Relaxed structures from a DFT study of Re on Mo's site in free-standing monolayer 2H-MoTe2

They can include metastable forms and reference structures, such as a clean host or a free molecule. Learned potentials proposed many of the starting structures, and made any amorphous part.

A slab (Mo35ReTe72, charge -1, net moment 2 μB), relaxed in r2SCAN+rVV10:
108
Lattice="21.2375 0 0 -10.6187 18.3922 0 0 0 20" pbc="T T F"
Te -1.759 5.172 8.141
Te 3.543 2.048 8.191
Te 7.079 2.042 8.217
Te 10.626 2.043 8.208
Te 14.175 2.039 8.199
Te 17.738 2.016 8.247
Te 1.761 5.131 8.183
Te 5.298 5.116 8.217
Te 8.851 5.105 8.204
Te 12.403 5.103 8.213
Te 15.956 5.105 8.22
Te -3.541 8.194 8.208
Te 0.002 8.19 8.221
Te 3.536 8.183 8.199
Te 7.078 8.17 8.21
Te 10.624 8.167 8.21
Te 14.166 8.171 8.202
Te -5.309 11.248 8.206
Te 1.763 11.248 8.204
Te 5.3 11.232 8.207
Te 8.847 11.228 8.2
Te 12.392 11.237 8.215
Te -1.771 11.252 8.198
Te -7.077 14.308 8.196
Te -3.541 14.311 8.214
Te -0.005 14.308 8.205
Te 3.524 14.295 8.198
Te 7.061 14.282 8.217
Te 10.619 14.291 8.209
Te 5.287 17.347 8.196
Te 8.794 17.302 8.151
Te -5.293 17.366 8.191
Te -1.765 17.372 8.201
Te 1.769 17.368 8.212
Te -0.015 1.959 8.344
Te -8.854 17.386 8.255
Mo 3.612 0.024 10
Mo 10.616 -0.001 10
Mo 14.163 -0.001 10
Mo 1.843 3.138 10
Mo 5.303 3.067 10
Mo 8.858 3.067 10
Mo 12.404 3.052 10
Mo 15.928 3.052 10
Mo -1.794 3.244 10
Mo -0.01 6.131 10
Mo 7.084 6.128 10
Mo 10.621 6.121 10
Mo 14.175 6.136 10
Mo -3.499 6.155 10
Mo 3.515 6.156 10
Mo -5.316 9.207 10
Mo -1.776 9.224 10
Mo 1.782 9.214 10
Mo 5.302 9.192 10
Mo 8.851 9.194 10
Mo 12.398 9.186 10
Mo 7.075 12.235 10
Mo 10.607 12.248 10
Mo -7.071 12.274 10
Mo -3.535 12.262 10
Mo -0.008 12.266 10
Mo 3.529 12.264 10
Mo -8.835 15.3 10
Mo -5.319 15.334 10
Mo -1.765 15.336 10
Mo 1.767 15.317 10
Mo 5.275 15.314 10
Mo 8.837 15.314 10
Re 10.489 18.168 10
Mo 7.078 18.281 10
Mo -3.533 18.374 10
Te -0.015 1.959 11.656
Te -8.854 17.385 11.745
Te 3.542 2.048 11.809
Te 7.079 2.042 11.784
Te 10.626 2.043 11.793
Te 14.175 2.039 11.8
Te 17.738 2.016 11.752
Te 1.761 5.131 11.818
Te 5.298 5.116 11.783
Te 8.851 5.105 11.796
Te 12.403 5.102 11.787
Te 15.956 5.105 11.781
Te -3.541 8.194 11.793
Te 0.002 8.189 11.78
Te 3.536 8.183 11.802
Te 7.078 8.17 11.79
Te 10.623 8.167 11.79
Te 14.166 8.171 11.798
Te -5.309 11.248 11.795
Te 1.763 11.248 11.797
Te 5.3 11.233 11.793
Te 8.847 11.228 11.799
Te 12.392 11.237 11.785
Te -1.771 11.252 11.802
Te -7.078 14.308 11.805
Te -3.541 14.311 11.786
Te -0.004 14.308 11.795
Te 3.525 14.295 11.802
Te 7.061 14.282 11.782
Te 10.619 14.291 11.79
Te 5.288 17.347 11.803
Te 8.794 17.302 11.848
Te -5.293 17.366 11.81
Te -1.764 17.372 11.8
Te 1.769 17.369 11.788
Te -1.759 5.172 11.859

A slab (Mo35ReTe72, charge -1, net moment 2 μB), relaxed in HSE06:
108
Lattice="21.0747 0 0 -10.5374 18.2512 0 0 0 20" pbc="T T F"
Te -1.757 5.161 8.128
Te -8.716 17.197 8.141
Te 5.19 17.19 8.134
Te 3.514 2.012 8.204
Te 7.031 2.025 8.207
Te 10.538 2.026 8.212
Te 14.058 2.012 8.22
Te 1.737 5.061 8.214
Te 5.261 5.062 8.22
Te 8.784 5.069 8.215
Te 12.305 5.063 8.224
Te 15.822 5.069 8.219
Te -3.518 8.132 8.219
Te 0.005 8.132 8.216
Te 3.514 8.111 8.212
Te 7.028 8.111 8.214
Te 10.539 8.111 8.218
Te 14.051 8.112 8.214
Te 12.297 11.15 8.213
Te -5.265 11.157 8.211
Te -1.756 11.162 8.209
Te 1.753 11.156 8.209
Te 5.271 11.155 8.216
Te 8.784 11.165 8.227
Te -7.013 14.183 8.221
Te -3.505 14.19 8.207
Te -0.007 14.191 8.21
Te 3.498 14.181 8.221
Te 7.023 14.215 8.222
Te 10.549 14.2 8.21
Te -5.252 17.23 8.218
Te -1.756 17.231 8.209
Te 1.737 17.23 8.221
Te -0.041 1.976 8.309
Te 17.598 2.005 8.274
Te 8.805 17.295 8.314
Mo 7.037 0.001 9.998
Mo 10.52 0 10.001
Mo 1.784 3.036 9.994
Mo 5.274 3.02 9.995
Mo 8.782 3.04 9.999
Mo 12.293 3.025 10.002
Mo 15.788 3.052 10.002
Mo -1.757 3.271 9.997
Mo -3.487 6.104 10
Mo -0.027 6.104 9.996
Mo 3.497 6.084 9.996
Mo 7.026 6.082 9.999
Mo 10.54 6.082 10.002
Mo 14.064 6.092 10.003
Mo -5.277 9.14 10.002
Mo -1.755 9.148 9.999
Mo 1.765 9.138 9.999
Mo 5.272 9.123 10
Mo 8.782 9.125 10.003
Mo 12.295 9.125 10.003
Mo -3.509 12.171 10.001
Mo -0.004 12.169 10.001
Mo 3.505 12.153 10.002
Mo 7.016 12.18 10.003
Mo 10.559 12.174 10.003
Mo 14.054 12.155 10.002
Mo -8.757 15.233 9.999
Mo -5.249 15.198 9.999
Mo -1.758 15.204 10
Mo 1.737 15.197 10.003
Mo 5.237 15.222 10.003
Mo 8.801 15.187 10.002
Re -10.315 18.124 9.997
Mo 6.826 18.137 10.002
Mo -7.032 18.216 9.996
Mo 3.508 18.218 10.003
Te -0.038 1.978 11.683
Te 17.601 2.007 11.725
Te 8.808 17.297 11.687
Te 3.513 2.013 11.785
Te 7.028 2.026 11.787
Te 10.536 2.026 11.79
Te 14.058 2.013 11.785
Te 1.738 5.059 11.775
Te 5.259 5.06 11.773
Te 8.781 5.068 11.785
Te 12.305 5.063 11.781
Te 15.824 5.07 11.784
Te -3.516 8.131 11.782
Te 0.006 8.13 11.78
Te 3.512 8.108 11.784
Te 7.026 8.109 11.787
Te 10.538 8.11 11.788
Te 14.052 8.112 11.791
Te -5.264 11.157 11.792
Te -1.756 11.161 11.792
Te 1.752 11.154 11.792
Te 5.27 11.152 11.788
Te 8.784 11.165 11.779
Te 12.298 11.151 11.793
Te -7.013 14.186 11.779
Te -3.506 14.192 11.793
Te -0.008 14.19 11.793
Te 3.498 14.18 11.785
Te 7.024 14.216 11.784
Te 10.551 14.203 11.792
Te -5.254 17.232 11.777
Te -1.759 17.232 11.79
Te 1.736 17.23 11.784
Te -1.754 5.161 11.867
Te -8.714 17.2 11.854
Te 5.191 17.191 11.872

A slab (Mo35ReTe72, charge -1, net moment 2 μB), relaxed in HSE06:
108
Lattice="21.0747 0 0 -10.5374 18.2512 0 0 0 20" pbc="T T F"
Te -1.744 5.145 8.142
Te 3.503 2.023 8.219
Te 7.019 2.024 8.22
Te 10.544 2.026 8.213
Te 14.067 2.021 8.204
Te 1.744 5.116 8.173
Te 5.25 5.075 8.224
Te 8.779 5.061 8.212
Te 12.308 5.059 8.221
Te 15.837 5.064 8.229
Te -3.514 8.135 8.212
Te 0.001 8.137 8.227
Te 3.51 8.127 8.204
Te 7.023 8.104 8.214
Te 10.541 8.097 8.216
Te 14.056 8.104 8.207
Te 5.259 11.145 8.213
Te 8.778 11.135 8.207
Te 12.297 11.142 8.22
Te -5.267 11.157 8.212
Te -1.757 11.169 8.203
Te 1.751 11.166 8.208
Te -7.02 14.188 8.204
Te -3.512 14.198 8.218
Te -0.003 14.199 8.21
Te 3.498 14.186 8.203
Te 7.005 14.166 8.224
Te 10.537 14.169 8.217
Te -8.781 17.226 8.247
Te -5.248 17.223 8.192
Te -1.752 17.239 8.209
Te 1.758 17.236 8.22
Te 5.248 17.211 8.202
Te 8.729 17.16 8.161
Te 17.607 1.998 8.262
Te -0.014 1.943 8.357
Mo 10.535 0 9.999
Mo 14.058 0 10
Mo 5.266 3.043 10
Mo 8.787 3.036 9.999
Mo 12.309 3.023 9.999
Mo 15.801 3.025 10
Mo -1.778 3.243 10.001
Mo 1.809 3.166 10
Mo -3.47 6.114 10
Mo -0.008 6.096 10
Mo 3.484 6.117 9.999
Mo 7.024 6.08 9.999
Mo 10.538 6.069 9.999
Mo 14.067 6.087 9.999
Mo 5.264 9.122 9.999
Mo 8.782 9.116 9.999
Mo 12.303 9.108 9.999
Mo 15.797 9.133 9.999
Mo -1.766 9.16 9.999
Mo 1.771 9.151 9.999
Mo 7.021 12.137 10
Mo 10.526 12.143 10
Mo -7.017 12.171 9.999
Mo -3.508 12.168 9.999
Mo -0.007 12.175 9.999
Mo 3.503 12.171 9.999
Mo -5.272 15.209 9.999
Mo -1.752 15.216 9.999
Mo 1.755 15.199 9.999
Mo 5.234 15.193 10
Mo 8.769 15.184 10
Mo 12.307 15.168 10
Re 10.426 18.009 10.001
Mo 7.024 18.13 10.001
Mo -6.958 18.23 10
Mo -3.511 18.233 9.999
Te -0.014 1.943 11.644
Te 17.607 1.999 11.739
Te 3.504 2.023 11.782
Te 7.02 2.024 11.779
Te 10.543 2.025 11.786
Te 14.066 2.021 11.796
Te 1.745 5.117 11.827
Te 5.251 5.076 11.775
Te 8.779 5.061 11.786
Te 12.308 5.059 11.778
Te 15.837 5.065 11.771
Te -3.514 8.135 11.786
Te 0.001 8.137 11.771
Te 3.51 8.127 11.794
Te 7.023 8.104 11.784
Te 10.541 8.097 11.782
Te 14.057 8.104 11.791
Te 5.259 11.145 11.785
Te 8.777 11.134 11.792
Te 12.297 11.142 11.779
Te -5.267 11.157 11.786
Te -1.757 11.169 11.795
Te 1.75 11.166 11.789
Te -7.019 14.187 11.795
Te -3.511 14.197 11.78
Te -0.004 14.199 11.787
Te 3.498 14.185 11.795
Te 7.005 14.166 11.776
Te 10.537 14.168 11.783
Te -8.781 17.225 11.753
Te -5.248 17.223 11.808
Te -1.752 17.238 11.789
Te 1.757 17.236 11.779
Te 5.247 17.211 11.799
Te 8.729 17.16 11.84
Te -1.744 5.146 11.858

A slab (Mo35ReTe72, charge -1), relaxed in HSE06:
108
Lattice="21.0747 0 0 -10.5374 18.2512 0 0 0 20" pbc="T T F"
Te -1.765 5.144 8.147
Te -8.696 17.189 8.124
Te 5.201 17.207 8.148
Te 3.513 2.004 8.212
Te 7.029 2.023 8.207
Te 10.532 2.026 8.215
Te 14.042 2.016 8.225
Te 17.552 2.034 8.239
Te 1.739 5.048 8.212
Te 5.258 5.057 8.227
Te 8.779 5.07 8.218
Te 12.297 5.069 8.218
Te 15.812 5.083 8.225
Te -3.516 8.134 8.212
Te 0.006 8.116 8.227
Te 3.514 8.105 8.216
Te 7.026 8.112 8.212
Te 10.536 8.116 8.218
Te 14.048 8.119 8.217
Te -5.26 11.156 8.212
Te -1.75 11.157 8.213
Te 1.759 11.151 8.208
Te 5.275 11.155 8.216
Te 8.787 11.171 8.229
Te 12.299 11.155 8.208
Te -7.005 14.182 8.225
Te -3.498 14.186 8.205
Te 0 14.187 8.212
Te 3.511 14.187 8.228
Te 7.034 14.222 8.213
Te 10.556 14.209 8.212
Te -5.244 17.227 8.222
Te -1.753 17.228 8.213
Te 1.736 17.229 8.212
Te -0.055 1.965 8.328
Te 8.811 17.317 8.331
Mo 7.043 0.002 10.001
Mo 1.782 3.034 9.999
Mo 5.275 3.012 10
Mo 8.775 3.038 10.001
Mo 12.282 3.037 10.002
Mo 15.779 3.057 10.002
Mo -1.815 3.233 10.001
Mo -3.491 6.119 10.002
Mo -0.02 6.076 10.001
Mo 3.49 6.077 10
Mo 7.023 6.087 10.001
Mo 10.538 6.085 10.002
Mo 14.048 6.097 10.003
Mo -5.27 9.138 10.002
Mo -1.76 9.139 10.002
Mo 1.768 9.135 10.001
Mo 5.275 9.122 10.001
Mo 8.778 9.127 10.002
Mo 12.292 9.136 10.002
Mo -3.503 12.171 10.002
Mo 0.007 12.164 10.002
Mo 3.509 12.151 10.002
Mo 7.018 12.191 10.002
Mo 10.567 12.181 10.002
Mo 14.057 12.151 10.002
Mo -8.747 15.241 10.001
Mo -5.236 15.193 10.001
Mo -1.755 15.198 10.001
Mo 1.741 15.205 10.002
Mo 5.265 15.23 10.002
Mo 8.8 15.189 10.001
Re -10.269 18.101 9.999
Mo -7.03 18.202 10
Mo -0.01 18.247 10.002
Mo 3.493 18.214 10.002
Mo 6.832 18.206 10.002
Te -0.054 1.965 11.672
Te 8.813 17.317 11.67
Te 3.512 2.004 11.787
Te 7.028 2.023 11.794
Te 10.531 2.026 11.788
Te 14.042 2.016 11.78
Te 17.553 2.034 11.764
Te 1.739 5.046 11.788
Te 5.257 5.056 11.774
Te 8.778 5.07 11.785
Te 12.296 5.069 11.786
Te 15.812 5.083 11.78
Te -3.516 8.134 11.792
Te 0.006 8.115 11.776
Te 3.514 8.104 11.785
Te 7.026 8.111 11.791
Te 10.536 8.115 11.786
Te 14.048 8.119 11.788
Te -5.26 11.156 11.792
Te -1.75 11.157 11.79
Te 1.759 11.151 11.795
Te 5.274 11.155 11.787
Te 8.786 11.171 11.774
Te 12.299 11.156 11.796
Te -7.005 14.183 11.777
Te -3.498 14.187 11.798
Te 0 14.187 11.791
Te 3.511 14.187 11.776
Te 7.034 14.222 11.791
Te 10.556 14.21 11.791
Te -5.245 17.227 11.779
Te -1.754 17.228 11.79
Te 1.735 17.229 11.792
Te -1.764 5.144 11.855
Te -8.696 17.191 11.876
Te 5.201 17.207 11.856

A slab (Mo35ReTe72, charge -2, net moment 1 μB), relaxed in r2SCAN+rVV10:
108
Lattice="21.2375 0 0 -10.6187 18.3922 0 0 0 20" pbc="T T F"
Te -1.755 5.173 8.138
Te 8.766 17.283 8.099
Te 3.533 2.044 8.213
Te 7.08 2.034 8.218
Te 10.63 2.042 8.209
Te 14.18 2.035 8.197
Te 5.289 5.113 8.221
Te 8.847 5.103 8.206
Te 12.405 5.102 8.214
Te 15.963 5.098 8.224
Te 1.757 5.155 8.158
Te -3.542 8.196 8.207
Te -0.001 8.193 8.222
Te 3.534 8.187 8.198
Te 7.075 8.171 8.21
Te 10.623 8.17 8.212
Te 14.165 8.175 8.203
Te 1.76 11.247 8.201
Te 5.293 11.23 8.205
Te 8.844 11.233 8.201
Te -5.311 11.253 8.205
Te -1.771 11.251 8.195
Te 12.389 11.252 8.217
Te -7.082 14.327 8.201
Te -3.535 14.307 8.216
Te -0.001 14.303 8.202
Te 3.519 14.289 8.194
Te 7.049 14.274 8.219
Te 10.606 14.311 8.217
Te -5.254 17.349 8.152
Te 5.286 17.341 8.203
Te -1.75 17.367 8.201
Te 1.774 17.363 8.21
Te 17.752 2.002 8.255
Te -8.853 17.429 8.29
Te -0.006 1.929 8.377
Mo 14.159 -0.001 10
Mo 15.93 3.039 9.999
Mo 5.312 3.065 9.999
Mo 8.86 3.063 9.999
Mo 12.41 3.051 9.999
Mo 1.831 3.204 9.999
Mo -1.792 3.253 9.999
Mo -0.005 6.135 9.999
Mo 7.08 6.131 9.999
Mo 10.621 6.121 9.999
Mo 14.177 6.137 9.999
Mo -3.494 6.158 9.999
Mo 3.499 6.164 9.999
Mo -5.316 9.21 9.999
Mo -1.78 9.228 9.999
Mo 1.781 9.219 9.999
Mo 5.298 9.194 9.999
Mo 8.847 9.196 9.999
Mo 12.398 9.195 9.999
Mo 7.065 12.226 10
Mo -7.068 12.281 9.999
Mo -3.532 12.257 9.999
Mo -0.008 12.264 9.999
Mo 3.522 12.261 9.999
Mo 10.599 12.255 9.999
Mo -8.839 15.317 9.999
Mo -5.301 15.349 9.999
Mo -1.753 15.329 9.999
Mo 1.767 15.311 9.999
Mo 5.262 15.3 10
Mo 8.799 15.343 10
Re 10.391 18.092 10
Mo 7.1 18.249 10
Mo -6.911 18.372 9.999
Mo -3.523 18.356 9.999
Mo 0.009 18.388 9.999
Te -0.005 1.929 11.621
Te 17.752 2.002 11.744
Te -8.853 17.429 11.708
Te 3.533 2.044 11.785
Te 7.08 2.034 11.78
Te 10.63 2.042 11.789
Te 14.18 2.035 11.802
Te 5.289 5.113 11.777
Te 8.847 5.103 11.791
Te 12.405 5.103 11.784
Te 15.962 5.099 11.774
Te 1.757 5.155 11.84
Te -3.542 8.196 11.791
Te -0.001 8.193 11.776
Te 3.534 8.187 11.8
Te 7.075 8.17 11.788
Te 10.623 8.17 11.785
Te 14.165 8.175 11.795
Te 1.76 11.247 11.797
Te 5.293 11.23 11.793
Te 8.844 11.233 11.798
Te -5.311 11.253 11.793
Te -1.771 11.251 11.802
Te 12.39 11.252 11.781
Te -7.081 14.327 11.797
Te -3.536 14.307 11.781
Te -0.001 14.302 11.796
Te 3.519 14.289 11.805
Te 7.049 14.274 11.781
Te 10.606 14.31 11.782
Te -5.254 17.349 11.845
Te 5.286 17.341 11.796
Te -1.751 17.367 11.796
Te 1.774 17.363 11.788
Te -1.755 5.173 11.86
Te 8.767 17.284 11.901

A slab (Mo35ReTe72, charge -2, net moment 3 μB), relaxed in r2SCAN+rVV10:
108
Lattice="21.2375 0 0 -10.6187 18.3922 0 0 0 20" pbc="T T F"
Te -1.761 5.19 8.143
Te 1.746 5.181 8.138
Te -5.236 17.327 8.134
Te 8.791 17.299 8.129
Te 7.062 2.026 8.214
Te 10.622 2.04 8.206
Te 14.174 2.039 8.2
Te 5.274 5.095 8.218
Te 8.834 5.094 8.212
Te 12.397 5.101 8.213
Te 15.956 5.106 8.222
Te -3.542 8.204 8.207
Te -0.002 8.208 8.217
Te 3.536 8.187 8.205
Te 7.072 8.163 8.207
Te 10.618 8.163 8.21
Te 14.161 8.173 8.205
Te 5.302 11.233 8.203
Te 8.846 11.227 8.202
Te 12.392 11.244 8.217
Te -5.307 11.252 8.205
Te -1.763 11.257 8.196
Te 1.769 11.253 8.199
Te -7.068 14.32 8.21
Te -3.521 14.298 8.211
Te 0.009 14.306 8.2
Te 3.531 14.295 8.196
Te 7.066 14.283 8.22
Te 10.621 14.298 8.206
Te 5.294 17.348 8.198
Te -1.75 17.366 8.209
Te 1.779 17.367 8.209
Te 3.479 2.008 8.264
Te 17.742 2.017 8.251
Te -8.85 17.406 8.28
Te -0.025 1.96 8.361
Mo 10.633 -0.001 9.999
Mo 14.166 -0.001 9.999
Mo 8.847 3.047 10
Mo 15.924 3.049 10
Mo 5.304 3.055 10.001
Mo 12.398 3.051 9.999
Mo -1.807 3.261 10
Mo 1.766 3.265 10.001
Mo 7.06 6.124 9.999
Mo 10.614 6.118 9.999
Mo 14.169 6.134 9.999
Mo -3.504 6.168 9.999
Mo -0.003 6.159 10
Mo 3.492 6.152 9.999
Mo -5.317 9.212 9.999
Mo -1.777 9.237 9.999
Mo 1.779 9.228 9.998
Mo 5.306 9.198 9.998
Mo 8.845 9.187 9.999
Mo 12.391 9.188 9.999
Mo 7.073 12.231 9.998
Mo -7.064 12.272 10
Mo -3.525 12.256 9.999
Mo 0.003 12.27 9.998
Mo 3.533 12.264 9.998
Mo 10.603 12.253 9.999
Mo -5.271 15.342 10.001
Mo -1.746 15.321 10
Mo 1.775 15.316 9.998
Mo 5.276 15.313 9.998
Mo 8.836 15.326 10
Mo 12.392 15.303 10.001
Re 10.44 18.148 10.001
Mo -6.896 18.275 10.003
Mo 7.092 18.27 10
Mo -3.534 18.355 10.001
Te -0.025 1.961 11.641
Te 3.479 2.009 11.74
Te 17.742 2.016 11.748
Te -8.852 17.405 11.724
Te 7.063 2.027 11.787
Te 10.623 2.04 11.793
Te 14.174 2.039 11.799
Te 5.274 5.097 11.782
Te 8.834 5.095 11.786
Te 12.397 5.101 11.785
Te 15.955 5.106 11.777
Te -3.542 8.204 11.791
Te -0.001 8.209 11.78
Te 3.536 8.188 11.792
Te 7.071 8.164 11.79
Te 10.617 8.163 11.788
Te 14.161 8.174 11.793
Te 5.301 11.233 11.793
Te 8.846 11.227 11.796
Te 12.391 11.244 11.782
Te -5.306 11.251 11.794
Te -1.762 11.257 11.802
Te 1.769 11.253 11.798
Te -7.068 14.319 11.791
Te -3.52 14.298 11.789
Te 0.01 14.306 11.798
Te 3.531 14.295 11.801
Te 7.065 14.282 11.777
Te 10.619 14.298 11.793
Te 5.294 17.348 11.8
Te -1.748 17.366 11.791
Te 1.779 17.366 11.788
Te -1.761 5.191 11.857
Te 1.746 5.183 11.862
Te -5.234 17.326 11.87
Te 8.79 17.298 11.871

A slab (Mo35ReTe72, charge +1), relaxed in HSE06:
108
Lattice="21.0747 0 0 -10.5374 18.2512 0 0 0 20" pbc="T T F"
Te -0.002 2.012 8.23
Te 3.519 2.032 8.204
Te 7.026 2.029 8.211
Te 10.536 2.028 8.211
Te 14.046 2.029 8.209
Te 17.553 2.032 8.205
Te -1.758 5.065 8.209
Te 1.756 5.064 8.211
Te 5.271 5.07 8.211
Te 8.781 5.069 8.21
Te 12.291 5.069 8.211
Te 15.801 5.069 8.212
Te -3.515 8.108 8.213
Te -0.001 8.107 8.214
Te 3.513 8.108 8.213
Te 7.025 8.11 8.211
Te 10.536 8.109 8.212
Te 14.047 8.11 8.209
Te 8.78 11.149 8.21
Te 12.291 11.149 8.212
Te -5.273 11.153 8.214
Te -1.759 11.152 8.212
Te 1.756 11.152 8.213
Te 5.271 11.153 8.215
Te -7.03 14.196 8.21
Te -3.517 14.196 8.213
Te -0.001 14.196 8.214
Te 3.514 14.196 8.213
Te 7.029 14.197 8.213
Te 10.536 14.185 8.207
Te -8.796 17.243 8.229
Te -5.274 17.239 8.212
Te -1.759 17.239 8.213
Te 1.757 17.239 8.214
Te 5.273 17.239 8.213
Te 8.795 17.245 8.226
Mo 3.501 0.009 10
Mo 7.017 0.003 10
Mo 10.535 0.003 10
Mo 14.056 0.005 10
Mo 17.574 0.007 10
Mo 1.759 3.028 10
Mo 5.268 3.04 10
Mo 8.78 3.042 10
Mo 12.293 3.041 10
Mo 15.803 3.039 10
Mo 19.313 3.032 10
Mo -0.002 6.072 10
Mo 3.511 6.075 10
Mo 7.026 6.083 10
Mo 10.535 6.082 10
Mo 14.047 6.084 10
Mo 17.563 6.074 10
Mo -1.759 9.122 10
Mo 1.757 9.121 10
Mo 5.271 9.121 10.001
Mo 8.78 9.125 10
Mo 12.293 9.123 10
Mo 15.8 9.121 10
Mo -3.516 12.167 10
Mo -0.002 12.166 10
Mo 3.514 12.168 10.001
Mo 7.033 12.171 10.001
Mo 10.534 12.165 10.001
Mo 14.041 12.172 10
Mo -5.279 15.212 10
Mo -1.761 15.212 10
Mo 1.759 15.211 10.001
Mo 5.275 15.212 10.001
Mo 8.792 15.215 10.001
Mo 12.283 15.211 10
Re 10.534 18.248 10
Te -0.002 2.012 11.77
Te 3.519 2.032 11.796
Te 7.026 2.029 11.79
Te 10.536 2.029 11.789
Te 14.046 2.029 11.791
Te 17.553 2.032 11.795
Te -1.758 5.065 11.79
Te 1.755 5.064 11.789
Te 5.271 5.07 11.789
Te 8.781 5.069 11.79
Te 12.291 5.069 11.789
Te 15.801 5.069 11.788
Te -3.515 8.108 11.786
Te -0.001 8.107 11.786
Te 3.513 8.107 11.788
Te 7.025 8.11 11.79
Te 10.536 8.109 11.788
Te 14.047 8.109 11.791
Te 8.78 11.149 11.791
Te 12.291 11.149 11.789
Te -5.273 11.152 11.786
Te -1.759 11.152 11.788
Te 1.756 11.152 11.788
Te 5.271 11.153 11.787
Te -7.03 14.196 11.79
Te -3.517 14.196 11.787
Te -0.001 14.196 11.787
Te 3.514 14.196 11.789
Te 7.029 14.197 11.789
Te 10.536 14.185 11.795
Te -8.796 17.244 11.771
Te -5.274 17.239 11.788
Te -1.759 17.239 11.788
Te 1.757 17.239 11.787
Te 5.273 17.24 11.788
Te 8.795 17.245 11.776

A slab (Mo35ReTe72, net moment 1 μB), relaxed in HSE06:
108
Lattice="21.0747 0 0 -10.5374 18.2512 0 0 0 20" pbc="T T F"
Te 3.514 2.015 8.213
Te 7.027 2.025 8.205
Te 10.531 2.029 8.215
Te 14.034 2.028 8.22
Te 17.527 2.05 8.187
Te -1.768 5.086 8.192
Te 1.746 5.05 8.204
Te 5.262 5.062 8.223
Te 8.776 5.071 8.216
Te 12.286 5.075 8.208
Te 15.798 5.084 8.221
Te -3.514 8.12 8.205
Te 0.002 8.101 8.225
Te 3.513 8.104 8.217
Te 7.024 8.112 8.209
Te 10.533 8.116 8.215
Te 14.046 8.118 8.214
Te -5.261 11.151 8.213
Te -1.748 11.151 8.213
Te 1.762 11.15 8.209
Te 5.275 11.157 8.216
Te 8.784 11.164 8.221
Te 12.297 11.154 8.205
Te -7.007 14.182 8.218
Te -3.499 14.188 8.206
Te 0.007 14.191 8.214
Te 3.523 14.2 8.224
Te 7.037 14.214 8.203
Te 10.55 14.202 8.213
Te -8.714 17.201 8.159
Te -5.247 17.23 8.219
Te -1.749 17.232 8.213
Te 1.749 17.235 8.206
Te 5.25 17.24 8.193
Te -0.036 1.976 8.295
Te 8.811 17.297 8.293
Mo 7.039 0.006 10
Mo 17.473 0.059 10
Mo 1.773 3.04 10.001
Mo 5.274 3.021 10.001
Mo 8.771 3.04 10.001
Mo 15.793 3.049 10
Mo 12.28 3.052 10
Mo 19.222 3.093 10
Mo -3.505 6.106 10
Mo -0.005 6.056 10.001
Mo 3.492 6.072 10.001
Mo 7.021 6.089 10.001
Mo 10.535 6.085 10
Mo 14.034 6.093 10
Mo -5.265 9.126 10
Mo -1.764 9.125 10
Mo 1.763 9.128 10.001
Mo 5.275 9.122 10.001
Mo 8.774 9.127 10
Mo 12.291 9.136 10
Mo -3.504 12.17 10
Mo 0.01 12.162 10
Mo 3.514 12.161 10.001
Mo 7.026 12.192 10
Mo 10.557 12.174 10
Mo 14.051 12.154 10
Mo -8.756 15.228 10
Mo -5.246 15.196 10
Mo -1.753 15.202 10
Mo 1.754 15.217 10
Mo 5.291 15.227 10
Mo 8.79 15.199 10
Re -10.35 18.145 10
Mo -7.027 18.222 10
Mo 0.002 18.248 10
Mo 3.498 18.236 10
Te -0.037 1.975 11.706
Te 8.811 17.297 11.706
Te 3.514 2.015 11.789
Te 7.027 2.025 11.796
Te 10.531 2.029 11.786
Te 14.034 2.028 11.78
Te 17.527 2.049 11.814
Te -1.769 5.086 11.809
Te 1.746 5.05 11.798
Te 5.262 5.062 11.779
Te 8.776 5.071 11.786
Te 12.287 5.075 11.792
Te 15.798 5.084 11.779
Te -3.515 8.12 11.795
Te 0.001 8.101 11.776
Te 3.513 8.105 11.786
Te 7.024 8.113 11.793
Te 10.534 8.116 11.785
Te 14.046 8.118 11.786
Te -5.261 11.151 11.786
Te -1.749 11.151 11.787
Te 1.762 11.15 11.793
Te 5.276 11.157 11.785
Te 8.785 11.164 11.779
Te 12.297 11.154 11.795
Te -7.007 14.181 11.782
Te -3.499 14.188 11.794
Te 0.007 14.191 11.787
Te 3.523 14.2 11.776
Te 7.038 14.215 11.797
Te 10.55 14.202 11.786
Te -8.715 17.2 11.841
Te -5.247 17.229 11.781
Te -1.749 17.232 11.787
Te 1.75 17.235 11.795
Te 5.25 17.24 11.807
